Relaxed structures: Fm-3m HoTe(100) on Pnnm CuSe2(101)

2 cells of HoTe(100) on 1 of CuSe2(101), with [010] along [010]; the film is strained by +2.6% and +1.8% in the plane and −0.3% along its normal. The learned potential PET-MAD placed the film on the substrate, for up to three pairs of terminations. DFT then relaxed up to 6 Å on each side of the interface, with the rest of the substrate held and the rest of the film rigid, and the same atoms of each slab alone.

The interface (8 Cu, 8 Ho, 16 Se and 8 Te atoms), relaxed in r2SCAN+rVV10:
40
Lattice="6.1953 0 0 0 6.2471 0 0 0 38.4" pbc="T T F"
Se 0.744 2.771 7.656
Se 2.354 5.896 7.66
Cu 0.123 0.475 8.428
Cu 2.972 3.603 8.433
Se 3.843 1.189 8.663
Se 5.45 4.31 8.66
Se 0.748 0.565 10.795
Se 2.347 3.689 10.797
Cu 3.143 1.328 11.2
Cu 6.147 4.447 11.193
Se 5.468 2.075 11.815
Se 3.826 5.199 11.815
Se 0.749 4.581 13.672
Se 2.461 1.465 13.853
Cu 0.096 2.175 14.146
Cu 3.183 5.317 14.309
Se 5.579 6.143 14.815
Se 4.006 2.947 14.861
Se 2.265 5.05 16.622
Cu 0.238 6.24 17.155
Cu 3.471 3.037 17.26
Se 1.614 1.76 18.186
Se 4.727 1.265 18.277
Se 5.269 4.391 18.287
Ho 2.903 5.655 19.197
Ho 0.014 2.708 20.281
Te 3.179 3.091 21.252
Te 0.388 5.951 21.273
Ho 3.302 2.984 24.122
Ho 0.241 6.076 24.13
Te 0.205 2.951 24.407
Te 3.334 6.103 24.45
Te 3.316 2.959 27.226
Te 0.218 6.083 27.226
Ho 0.217 2.958 27.599
Ho 3.315 6.081 27.599
Ho 3.301 2.963 30.142
Ho 0.203 6.087 30.142
Te 0.203 2.963 30.708
Te 3.301 6.086 30.708

The strained slab of Fm-3m HoTe(100) alone (8 Ho and 8 Te atoms), relaxed in r2SCAN+rVV10:
16
Lattice="6.1953 0 0 0 6.2471 0 0 0 23.04" pbc="T T F"
Te 3.28 3.117 6.676
Te 0.213 5.885 6.676
Ho 3.323 0.079 7.345
Ho 0.17 2.676 7.344
Ho 0.174 0.106 9.728
Ho 3.322 2.651 9.729
Te 0.216 3.171 10.254
Te 3.28 5.833 10.254
Te 3.3 2.944 12.946
Te 0.202 6.068 12.946
Ho 0.202 2.942 13.32
Ho 3.299 6.066 13.32
Ho 3.285 2.948 15.863
Ho 0.188 6.071 15.863
Te 0.188 2.947 16.428
Te 3.285 6.071 16.428
